Relaxed structures: I4/mmm WSi2(001) on Fm-3m MnO(100)

2 cells of WSi2(001) on 1 of MnO(100), with [100] along [011]; the film is strained by −1.9% and −3.9% in the plane and +1.1% along its normal. The learned potential PET-MAD placed the film on the substrate, for up to three pairs of terminations. DFT then relaxed up to 6 Å on each side of the interface, with the rest of the substrate held and the rest of the film rigid, and the same atoms of each slab alone.

The interface (18 Mn, 18 O, 12 Si and 6 W atoms), relaxed in r2SCAN+rVV10:
54
Lattice="3.1412 0 0 0 6.158 0 0 0 43.2" pbc="T T F"
O 1.571 1.037 6.699
Mn 0 2.577 6.699
O 1.571 4.116 6.699
Mn 0 5.656 6.699
Mn 1.571 1.1 8.897
O 0 2.639 8.897
Mn 1.571 4.179 8.897
O 0 5.718 8.897
O 1.571 1.163 11.096
Mn 0 2.702 11.096
O 1.571 4.242 11.096
Mn 0 5.781 11.096
Mn 1.571 1.226 13.294
O 0 2.765 13.294
Mn 1.571 4.304 13.294
O 0 5.844 13.294
O 1.571 1.288 15.492
Mn 0 2.828 15.492
O 1.571 4.367 15.492
Mn 0 5.907 15.492
Mn 1.571 1.351 17.691
O 0 2.891 17.691
Mn 1.571 4.43 17.691
O 0 5.97 17.691
O 1.571 1.415 19.895
Mn 0.001 2.954 19.888
O 1.571 4.494 19.895
Mn 0.001 6.033 19.888
Mn 1.571 1.485 22.068
O 0.001 3.017 22.109
Mn 1.571 4.564 22.068
O 0.001 6.096 22.109
O 1.571 1.537 24.27
O 1.571 4.616 24.27
Mn 0.001 0.013 24.379
Mn 0.001 3.092 24.379
Si 1.572 1.542 26.082
Si 1.572 4.621 26.082
W 0.001 0 27.307
W 0.001 3.079 27.307
Si 1.572 1.539 28.654
Si 1.572 4.618 28.654
Si 0.001 3.078 29.964
Si 0.001 6.157 29.964
W 1.572 1.539 31.289
W 1.572 4.618 31.289
Si 0.003 3.077 32.604
Si 0.003 6.156 32.604
Si 1.573 1.537 33.926
Si 1.573 4.616 33.926
W 0.002 3.078 35.175
W 0.002 6.157 35.175
Si 1.575 1.538 36.534
Si 1.575 4.617 36.534

The strained slab of I4/mmm WSi2(001) alone (12 Si and 6 W atoms), relaxed in r2SCAN+rVV10:
18
Lattice="3.1412 0 0 0 6.158 0 0 0 24" pbc="T T F"
Si 1.573 1.542 6.717
Si 1.572 4.621 6.716
W 0.002 0.003 8.078
W 0.002 3.082 8.078
Si 1.572 1.542 9.347
Si 1.573 4.621 9.347
Si 0.002 0.001 10.663
Si 0.002 3.08 10.663
W 1.573 1.541 12.001
W 1.573 4.62 12.001
Si 0.003 0 13.315
Si 0.003 3.079 13.315
Si 1.574 1.539 14.638
Si 1.574 4.618 14.638
W 0.002 0.001 15.886
W 0.002 3.08 15.886
Si 1.576 1.54 17.246
Si 1.576 4.619 17.246
